Relaxed structures from a DFT study of an ordered monolayer of the thiol C4H10S (R-SH → RS* + H*, R = butyl, H* on a surface anion) on bare rutile TiO2(110)

They can include metastable forms, forms that only their symmetry keeps from distorting, and reference structures, such as a clean host or a free molecule. Many lattices were held, and may come from another functional. Learned potentials proposed many of the starting structures, and made any amorphous part.

A slab (8 C, 24 H, 26 O, 2 S and 12 Ti atoms), relaxed in rev-vdW-DF2 with the first 18 atoms held:
72
Lattice="4.7614 3.4867 0 -3.8299 5.23 0 0 0 36" pbc="T T F"
H -3.136 5.734 1
H -0.756 7.477 1
H -0.01 4.998 1.433
H 2.371 6.741 1.433
O -1.346 6.812 1.391
O 1.035 8.555 1.391
O -1.915 2.615 2.001
O 0.466 4.358 2.001
Ti 0 0 3.27
Ti 2.381 1.743 3.27
O 0.441 1.895 3.27
Ti -0.725 3.487 3.27
O 2.821 3.639 3.27
O -1.89 5.078 3.27
Ti 1.656 5.23 3.27
O 0.491 6.821 3.27
O -1.915 2.615 4.538
O 0.466 4.358 4.538
O -3.82 5.226 5.303
O -1.438 6.974 5.314
Ti -0.262 7.837 6.482
O 0.044 2.466 6.573
O 2.413 4.201 6.577
Ti 0.467 4.359 6.561
O -1.46 4.514 6.559
Ti -2.707 6.047 6.59
O 0.914 6.253 6.562
Ti -1.911 2.615 6.698
O -3.808 5.237 7.876
O -1.419 6.951 7.859
O -1.918 2.643 8.581
O 0.461 4.379 8.564
Ti -1.42 6.974 9.646
O 0.502 1.917 9.923
O 2.812 3.6 9.943
Ti 1.608 5.208 9.921
Ti 0.012 0.028 10.004
Ti -0.663 3.535 9.95
O -1.879 5.11 10.028
O 0.484 6.829 9.996
O 0.495 4.35 11.109
O -1.86 2.56 11.192
H 3.318 5.39 11.843
H 1.523 1.906 12.377
S 4.539 3.701 12.377
C 1.243 1.076 13.055
H -1.75 5.586 13.086
H 0.979 6.137 13.102
S 1.407 5.353 14.121
H 0.26 2.506 14.346
C 0.931 1.633 14.447
H -1.882 3.718 14.649
H 2.742 2.794 14.653
H 0.37 0.875 15.025
C 2.192 2.022 15.221
C 2.024 6.728 15.157
H 1.219 7.474 15.249
H -0.971 6.373 15.28
H 3.226 5.458 16.435
C 2.44 6.229 16.536
C 1.872 2.531 16.625
H 1.208 3.409 16.585
H -0.976 4.395 16.904
H 1.58 5.739 17.029
H 1.363 1.754 17.22
H 2.784 2.825 17.171
C -1.812 3.885 17.417
H -2.613 4.64 17.524
H -0.547 2.678 18.72
C -1.364 3.412 18.799
H 2.566 6.416 19.34
H -1.004 4.25 19.416

A slab (8 C, 24 H, 26 O, 2 S and 12 Ti atoms), relaxed in rev-vdW-DF2 with the first 18 atoms held:
72
Lattice="-6.2106 3.4867 0 -4.7614 -3.4867 0 0 0 36" pbc="T T F"
H -10.278 0.504 1
H -7.898 2.247 1
H -7.152 -0.232 1.433
H -4.771 1.511 1.433
O -8.488 1.582 1.391
O -6.107 3.325 1.391
O -6.676 -0.872 2.001
O -4.296 0.872 2.001
Ti -2.381 -1.743 3.27
O -4.321 -1.591 3.27
O -9.032 -0.152 3.27
Ti -5.486 0 3.27
Ti 0 0 3.27
O -1.94 0.152 3.27
O -6.651 1.591 3.27
Ti -3.105 1.743 3.27
O -6.676 -0.872 4.538
O -4.296 0.872 4.538
O -10.955 -0.004 5.313
O -8.567 1.744 5.303
Ti -7.361 2.625 6.48
O -4.73 -1.034 6.57
Ti -6.65 -0.891 6.56
O -8.604 -0.724 6.556
O -2.337 0.715 6.568
Ti -9.675 0.931 6.601
O -6.226 1.016 6.569
Ti -4.29 0.886 6.676
O -8.584 1.733 7.88
O -6.183 3.471 7.859
O -6.695 -0.875 8.56
O -4.291 0.897 8.573
Ti -6.204 3.465 9.646
Ti -7.817 -1.696 9.949
O -4.34 -1.625 9.92
Ti -5.53 -0.022 9.889
Ti -2.402 -1.73 10.038
O -1.891 0.154 9.976
O -6.617 1.618 9.952
O -9.07 -0.148 10.06
O -6.665 -0.862 11.089
O -4.259 0.803 11.202
H -3.791 0.15 11.82
S -2.424 -1.403 12.391
H -4.414 -2.722 12.809
H -9.135 -0.225 12.885
H -6.289 -0.101 12.865
C -9.586 0.735 13.192
H -7.785 -1.668 14.185
S -6.001 -0.028 14.187
H -6.199 -2.453 14.308
C -6.797 -1.602 14.668
C -9.558 0.911 14.712
H -3.887 -1.648 14.968
H -8.508 1.049 15.027
H -6.417 2.996 15.092
H -4.819 2.296 15.204
C -10.155 -0.286 15.455
C -6.929 -1.624 16.187
H -3.762 0.409 16.254
H -2.149 -0.291 16.393
H -7.546 -0.767 16.505
H -5.935 -1.458 16.64
C -2.771 0.562 16.72
C -10.172 -0.104 16.973
H -4.598 -2.746 17.275
H -9.163 0.101 17.366
H -5.791 2.479 17.478
C -2.905 0.548 18.242
H -3.343 -0.398 18.597
H -3.549 1.37 18.593
H -1.922 0.664 18.729

A slab (8 C, 24 H, 26 O, 2 S and 12 Ti atoms), relaxed in rev-vdW-DF2 with the first 18 atoms held:
72
Lattice="4.7614 3.4867 0 -3.8299 5.23 0 0 0 36" pbc="T T F"
H -3.136 5.734 1
H -0.756 7.477 1
H -0.01 4.998 1.433
H 2.371 6.741 1.433
O -1.346 6.812 1.391
O 1.035 8.555 1.391
O -1.915 2.615 2.001
O 0.466 4.358 2.001
Ti 0 0 3.27
Ti 2.381 1.743 3.27
O 0.441 1.895 3.27
Ti -0.725 3.487 3.27
O 2.821 3.639 3.27
O -1.89 5.078 3.27
Ti 1.656 5.23 3.27
O 0.491 6.821 3.27
O -1.915 2.615 4.538
O 0.466 4.358 4.538
O -3.809 5.222 5.327
O -1.422 6.956 5.325
Ti -1.891 2.592 6.513
Ti 0.476 4.354 6.509
O 0.052 2.458 6.556
O 2.412 4.187 6.557
O -1.467 4.492 6.575
Ti -2.613 6.093 6.566
O 0.933 6.249 6.575
Ti -0.233 7.835 6.564
O 0.008 0.007 7.902
O -1.423 6.957 7.896
O -1.859 2.55 8.548
O 0.46 4.37 8.549
Ti -0.022 0.037 9.839
Ti -0.699 3.464 9.773
Ti 1.678 5.21 9.773
Ti -1.383 6.892 9.836
O 0.467 1.9 9.924
O 2.827 3.632 9.932
O -1.87 5.033 9.916
O 0.541 6.79 9.903
O 0.53 4.271 11.148
O -1.949 2.671 11.155
H -2.42 3.316 11.74
H 0.978 3.646 11.766
S 2.39 1.795 12.349
S -3.67 5.171 12.41
H 3.345 5.166 12.801
H 0.405 5.583 12.852
C -0.504 5.852 13.404
C 3.843 4.474 13.488
H -1.13 4.947 13.495
H 3.078 3.792 13.889
H 0.577 2.37 14.256
C -0.26 1.756 14.631
H 0.627 7.198 14.631
C -0.131 6.412 14.769
H -1.031 2.471 14.987
H 1.231 4.771 15.143
H -1.003 6.883 15.254
H -2.818 5.466 15.508
C 0.437 5.321 15.683
C 0.194 0.911 15.822
H -0.352 4.578 15.901
H 4.123 3.743 16.138
H 1.453 2.452 16.739
H 1.828 6.582 16.797
C 0.639 1.76 17.013
C 0.999 5.879 16.99
H -0.197 2.373 17.391
H 1.382 5.077 17.641
H 0.226 6.428 17.553
H 0.998 1.133 17.845

A slab (8 C, 26 H, 39 O, 2 S and 18 Ti atoms), relaxed in rev-vdW-DF2 with the first 27 atoms held:
93
Lattice="-8.5913 1.7433 0 1.4492 -6.9734 0 0 0 36" pbc="T T F"
H -6.449 -4.726 1
H -4.068 -2.983 1
H -1.687 -1.239 1
H -3.322 -5.462 1.433
H -0.941 -3.719 1.433
O -4.658 -3.648 1.391
O -2.277 -1.905 1.391
H -7.152 -0.232 1.433
O -8.488 1.582 1.391
O -0.466 -4.358 2.001
O -6.676 -0.872 2.001
O -4.296 0.872 2.001
O -5.202 -5.382 3.27
Ti -1.656 -5.23 3.27
O -2.821 -3.639 3.27
Ti -4.761 -3.487 3.27
Ti 0.725 -3.487 3.27
O -6.701 -3.335 3.27
O -0.441 -1.895 3.27
Ti -2.381 -1.743 3.27
O -4.321 -1.591 3.27
Ti -5.486 0 3.27
Ti 0 0 3.27
O -1.94 0.152 3.27
O -0.466 -4.358 4.538
O -6.676 -0.872 4.538
O -4.296 0.872 4.538
O -4.718 -3.497 5.321
O -2.374 -1.778 5.314
O -8.555 1.725 5.299
Ti -1.188 -0.894 6.423
O -0.878 -6.271 6.534
Ti -5.876 -4.347 6.52
O -7.099 -2.79 6.536
Ti -0.442 -4.371 6.622
O -2.384 -4.213 6.594
Ti -3.569 -2.655 6.639
O -0.009 -2.47 6.578
O -4.714 -1.046 6.555
Ti -6.655 -0.893 6.619
O -6.228 1.006 6.584
Ti -4.267 0.845 6.679
O 1.44 -6.968 7.828
O -4.757 -3.501 7.885
O -2.353 -1.733 7.891
O -0.426 -4.393 8.563
O -6.635 -0.94 8.556
O -4.238 0.82 8.553
Ti -8.561 1.717 9.606
Ti -2.359 -1.75 9.762
O -5.212 -5.435 9.853
Ti -1.552 -5.212 9.912
O -2.786 -3.636 9.935
O -0.405 -1.88 9.941
Ti -5.516 -0.089 9.893
Ti -4.735 -3.539 9.974
O -6.669 -3.408 10.011
Ti -7.836 -1.763 10.045
O -4.258 -1.618 9.997
O -1.887 0.127 9.981
O -0.467 -4.368 11.131
O -6.634 -0.874 11.118
O -2.864 -6.074 11.162
H -3.376 -5.414 11.738
H -6.937 -4.458 12.219
S -4.598 -3.845 12.352
S -1.947 -1.629 12.517
H -2.053 -2.957 12.767
H -4.259 -0.998 12.824
C -6.125 -4.666 12.939
H -7.398 1.219 12.963
H -1.352 -5.943 13.379
C -3.392 -1.051 13.497
H 0.601 -4.421 13.637
H -6.346 -2.054 13.665
C -3.111 0.298 14.147
C -7.058 -2.679 14.233
H -5.179 0.928 14.168
C -6.521 -4.111 14.309
H -3.589 -1.826 14.253
H 1.305 -6.522 14.745
H -2.316 -4.055 14.865
H -2.27 0.201 14.857
C -4.347 0.817 14.887
H -5.648 -4.154 14.986
H -7.722 -1.044 15.519
C -2.636 -4.824 15.588
C -7.308 -2.061 15.606
H -4.675 0.063 15.627
H -3.537 -4.45 16.099
H 0.573 -4.406 16.197
H -6.372 -1.994 16.187
H -1.839 -4.923 16.343

A slab (8 C, 26 H, 39 O, 2 S and 18 Ti atoms), relaxed in rev-vdW-DF2 with the first 27 atoms held:
93
Lattice="7.142 5.2301 0 -3.8299 5.23 0 0 0 36" pbc="T T F"
H -3.136 5.734 1
H -0.756 7.477 1
H 1.625 9.221 1
H -0.01 4.998 1.433
H 2.371 6.741 1.433
O -1.346 6.812 1.391
H 4.751 8.485 1.433
O 1.035 8.555 1.391
O 3.415 10.299 1.391
O -1.915 2.615 2.001
O 0.466 4.358 2.001
O 2.846 6.102 2.001
Ti 0 0 3.27
Ti 2.381 1.743 3.27
O 0.441 1.895 3.27
Ti -0.725 3.487 3.27
Ti 4.761 3.487 3.27
O 2.821 3.639 3.27
O -1.89 5.078 3.27
Ti 1.656 5.23 3.27
O 5.202 5.382 3.27
O 0.491 6.821 3.27
Ti 4.037 6.973 3.27
O 2.871 8.565 3.27
O -1.915 2.615 4.538
O 0.466 4.358 4.538
O 2.846 6.102 4.538
O -1.432 6.97 5.293
O 0.967 8.728 5.309
O 3.311 10.442 5.307
Ti -2.669 6.066 6.451
Ti -0.181 7.88 6.476
O 0.034 2.457 6.559
Ti -1.907 2.62 6.579
O 2.419 4.202 6.558
Ti 0.482 4.35 6.606
O -1.456 4.506 6.55
O 4.8 5.951 6.575
Ti 2.858 6.098 6.588
O 0.92 6.243 6.552
O 3.3 7.989 6.557
Ti 2.133 9.585 6.735
O -1.43 6.958 7.818
O -3.79 5.228 7.885
O 0.936 8.691 7.88
O -1.935 2.65 8.561
O 0.476 4.358 8.556
O 2.851 6.121 8.56
Ti 2.388 1.749 9.584
Ti 4.061 6.965 9.753
O 0.486 1.924 9.855
Ti -0.676 3.535 9.949
O 2.824 3.6 9.921
Ti 1.603 5.198 9.935
O 5.208 5.378 9.89
O 0.487 6.783 9.892
Ti 0.008 0.022 9.966
O -1.881 5.108 9.98
O 2.865 8.552 10.036
Ti 0.941 8.68 10.046
O 0.485 4.345 11.112
O -1.869 2.558 11.165
O 2.91 6.049 11.17
H -1.369 1.886 11.755
H 3.381 5.448 11.811
S -0.121 0.39 12.341
H -1.568 5.964 12.339
H 1.374 2.297 12.36
S 4.318 3.436 12.381
H 2.816 8.124 12.744
C 1.414 1.28 12.791
H 1.421 6.047 13.34
H -1.616 3.906 13.428
C 1.93 8.154 13.394
H 3.825 6.295 14.068
C 1.72 6.81 14.082
H 2.088 8.951 14.137
C 1.591 1.363 14.308
C -1.315 4.191 14.45
H -0.275 4.555 14.403
H -1.273 7.1 14.482
H 0.81 2.019 14.73
H 2.556 4.234 14.795
C 2.999 6.364 14.802
H 0.893 6.884 14.812
H -3.287 4.847 15.04
C -2.256 5.244 15.04
H -1.324 3.273 15.06
C 2.832 5.023 15.513
H 3.301 7.143 15.527
H 3.765 4.711 16.011
H -1.997 5.425 16.098
H 2.041 5.074 16.28

A slab (8 C, 26 H, 39 O, 2 S and 18 Ti atoms), relaxed in rev-vdW-DF2 with the first 27 atoms held:
93
Lattice="-8.5913 1.7433 0 1.4492 -6.9734 0 0 0 36" pbc="T T F"
H -6.449 -4.726 1
H -4.068 -2.983 1
H -1.687 -1.239 1
H -3.322 -5.462 1.433
H -0.941 -3.719 1.433
O -4.658 -3.648 1.391
O -2.277 -1.905 1.391
H -7.152 -0.232 1.433
O -8.488 1.582 1.391
O -0.466 -4.358 2.001
O -6.676 -0.872 2.001
O -4.296 0.872 2.001
O -5.202 -5.382 3.27
Ti -1.656 -5.23 3.27
O -2.821 -3.639 3.27
Ti -4.761 -3.487 3.27
Ti 0.725 -3.487 3.27
O -6.701 -3.335 3.27
O -0.441 -1.895 3.27
Ti -2.381 -1.743 3.27
O -4.321 -1.591 3.27
Ti -5.486 0 3.27
Ti 0 0 3.27
O -1.94 0.152 3.27
O -0.466 -4.358 4.538
O -6.676 -0.872 4.538
O -4.296 0.872 4.538
O -7.108 -5.224 5.303
O -4.743 -3.49 5.324
O -2.382 -1.765 5.304
Ti -1.169 -0.886 6.388
O -0.887 -6.269 6.556
Ti -0.454 -4.369 6.626
Ti -5.89 -4.321 6.585
O -2.392 -4.208 6.574
O -7.106 -2.783 6.576
Ti -3.605 -2.661 6.595
O -0.022 -2.466 6.554
O -4.713 -1.03 6.577
Ti -4.278 0.857 6.626
O -6.223 1.024 6.569
Ti -6.67 -0.865 6.689
O -4.743 -3.498 7.881
O -2.345 -1.738 7.858
O 0.002 -0.032 7.852
O -0.459 -4.355 8.564
O -6.684 -0.848 8.564
O -4.28 0.869 8.568
Ti -2.369 -1.751 9.649
Ti -8.577 1.74 9.644
Ti 0.668 -3.526 9.922
O -6.702 -3.373 9.911
Ti -5.414 0.06 9.93
O -5.241 -5.391 10.017
Ti -1.636 -5.235 10.045
O -2.792 -3.589 10.008
O -0.439 -1.874 10.016
O -4.266 -1.59 9.975
O -1.897 0.113 10.012
Ti -4.754 -3.484 10.098
O -2.855 -6.098 11.118
O -0.416 -4.371 11.126
O -6.621 -0.935 11.192
H -6.152 -1.576 11.808
H -7.14 -4.293 12.229
S -4.933 -3.324 12.432
H -1.045 -2.495 12.488
H -3.332 -1.105 12.552
H -7.371 1.483 12.809
C -6.291 -4.457 12.923
H -2 0.02 12.929
C -2.602 -0.815 13.324
S -1.518 -2.232 13.729
H -4.953 0.707 13.656
H 0.251 -4.551 13.854
H -2.069 -5.296 13.957
H -6.793 -2.013 14.176
C -2.706 -6.083 14.398
C -6.742 -4.172 14.354
C -7.456 -2.83 14.519
C -3.332 -0.386 14.594
H 1.18 -6.742 14.657
H -3.983 -1.213 14.938
H -5.869 -4.222 15.028
H -2.59 -0.219 15.398
H -3.798 -4.6 15.561
C -3.307 -5.575 15.707
C 0.715 -4.309 15.963
H 0.192 -3.345 16.056
H -5.503 0.694 16.112
H 0.037 -5.097 16.331
H -2.526 -5.437 16.473
H -6.999 -2.544 16.631

A slab (4 C, 14 H, 26 O, 1 S and 12 Ti atoms), relaxed in rev-vdW-DF2 with the first 18 atoms held:
57
Lattice="4.7614 3.4867 0 -3.8299 5.23 0 0 0 36" pbc="T T F"
H -3.136 5.734 1
H -0.756 7.477 1
H -0.01 4.998 1.433
H 2.371 6.741 1.433
O -1.346 6.812 1.391
O 1.035 8.555 1.391
O -1.915 2.615 2.001
O 0.466 4.358 2.001
Ti 0 0 3.27
Ti 2.381 1.743 3.27
O 0.441 1.895 3.27
Ti -0.725 3.487 3.27
O 2.821 3.639 3.27
O -1.89 5.078 3.27
Ti 1.656 5.23 3.27
O 0.491 6.821 3.27
O -1.915 2.615 4.538
O 0.466 4.358 4.538
O -3.81 5.233 5.306
O -1.436 6.974 5.315
Ti -2.607 6.118 6.481
O 0.041 2.461 6.579
O 2.409 4.195 6.574
Ti 0.475 4.365 6.562
O -1.465 4.51 6.558
O 0.911 6.249 6.556
Ti -0.165 7.908 6.594
Ti -1.904 2.618 6.693
O -1.418 6.945 7.861
O 0.934 8.706 7.884
O -1.93 2.638 8.574
O 0.45 4.384 8.558
Ti -1.443 6.963 9.648
O 0.493 1.902 9.948
Ti -0.68 3.542 9.946
O 2.793 3.601 9.905
Ti 1.611 5.195 9.917
Ti 4.753 3.497 10.007
O -1.883 5.099 10.002
O 0.472 6.839 10.042
O 0.491 4.339 11.096
O -1.866 2.552 11.186
H -1.377 1.891 11.797
H 2.708 2.288 12.299
S -0.176 0.346 12.389
H 0.999 6.167 12.832
C 3.446 2.575 13.074
H -1.318 5.247 13.265
C 0.346 6.579 13.617
H 0.644 3.781 13.719
H 2.871 3.077 13.87
C -0.63 5.499 14.091
H 1.007 6.892 14.446
C 0.08 4.228 14.554
H -0.638 3.473 14.91
H -1.264 5.901 14.903
H 0.787 4.436 15.375

A slab (4 C, 14 H, 26 O, 1 S and 12 Ti atoms), relaxed in rev-vdW-DF2 with the first 18 atoms held:
57
Lattice="-6.2106 3.4867 0 -4.7614 -3.4867 0 0 0 36" pbc="T T F"
H -10.278 0.504 1
H -7.898 2.247 1
H -7.152 -0.232 1.433
H -4.771 1.511 1.433
O -8.488 1.582 1.391
O -6.107 3.325 1.391
O -6.676 -0.872 2.001
O -4.296 0.872 2.001
Ti -2.381 -1.743 3.27
O -4.321 -1.591 3.27
O -9.032 -0.152 3.27
Ti -5.486 0 3.27
Ti 0 0 3.27
O -1.94 0.152 3.27
O -6.651 1.591 3.27
Ti -3.105 1.743 3.27
O -6.676 -0.872 4.538
O -4.296 0.872 4.538
O -8.563 1.718 5.304
O -6.185 3.461 5.317
O -4.709 -1.04 6.54
O -2.335 0.701 6.546
Ti -9.769 0.855 6.486
O -8.601 -0.738 6.591
Ti -4.278 0.865 6.57
O -6.209 1.016 6.588
Ti -7.443 2.547 6.58
Ti -6.647 -0.899 6.691
O -4.756 -3.471 7.853
O -8.571 1.739 7.879
O -6.612 -0.92 8.569
O -4.25 0.813 8.562
Ti -10.94 -0.011 9.641
O -9.031 -0.19 9.886
Ti -5.385 -0.003 9.941
O -6.594 1.607 9.945
Ti -3.106 1.666 9.928
O -4.289 -1.653 10.04
O -1.861 0.14 9.989
Ti -8.536 1.695 9.979
O -4.262 0.86 11.1
O -6.698 -0.824 11.188
H -7.194 -0.15 11.776
H -10.423 0.269 12.22
S -8.307 1.47 12.366
C -9.852 0.754 13.035
H -4.662 -0.83 13.051
H -1.641 0.88 13.318
C -4.497 -1.679 13.735
H -9.56 -0.051 13.73
C -5.844 -2.242 14.197
H -6.852 -0.31 14.316
H -3.933 -1.28 14.599
H -0.916 0.362 14.843
C -6.679 -1.201 14.943
H -7.662 -1.608 15.231
H -6.172 -0.866 15.863

A slab (4 C, 14 H, 26 O, 1 S and 12 Ti atoms), relaxed in rev-vdW-DF2 with the first 18 atoms held:
57
Lattice="-6.2106 3.4867 0 -4.7614 -3.4867 0 0 0 36" pbc="T T F"
H -10.278 0.504 1
H -7.898 2.247 1
H -7.152 -0.232 1.433
H -4.771 1.511 1.433
O -8.488 1.582 1.391
O -6.107 3.325 1.391
O -6.676 -0.872 2.001
O -4.296 0.872 2.001
Ti -2.381 -1.743 3.27
O -4.321 -1.591 3.27
O -9.032 -0.152 3.27
Ti -5.486 0 3.27
Ti 0 0 3.27
O -1.94 0.152 3.27
O -6.651 1.591 3.27
Ti -3.105 1.743 3.27
O -6.676 -0.872 4.538
O -4.296 0.872 4.538
O -10.964 -0.002 5.306
O -8.58 1.745 5.313
Ti -7.408 2.6 6.477
O -4.718 -1.022 6.578
O -8.61 -0.72 6.555
O -2.349 0.713 6.581
Ti -9.854 0.81 6.599
Ti -4.275 0.86 6.567
O -6.224 1.028 6.558
Ti -6.678 -0.853 6.686
O -10.95 0.006 7.888
O -8.561 1.72 7.856
O -6.692 -0.834 8.57
O -4.304 0.902 8.561
Ti -8.556 1.754 9.642
O -4.262 -1.565 9.934
Ti -5.446 0.067 9.941
O -1.948 0.129 9.928
Ti -3.154 1.718 9.923
Ti -4.741 -3.431 10.011
O -9.014 -0.101 10.034
O -6.68 1.598 10.013
O -4.283 0.878 11.099
O -6.613 -0.941 11.179
H -6.165 -1.64 11.782
S -5.103 -3.255 12.387
H -8.126 0.353 12.484
H -3.609 -1.376 12.755
C -3.778 -2.342 13.265
C -8.69 0.358 13.431
H -8.921 -0.701 13.648
H -5.877 0.499 13.63
H -4.217 -2.111 14.25
H -7.697 2.021 14.4
C -7.806 0.932 14.544
C -6.421 0.284 14.564
H -6.499 -0.813 14.664
H -5.812 0.657 15.403
H -8.31 0.789 15.517
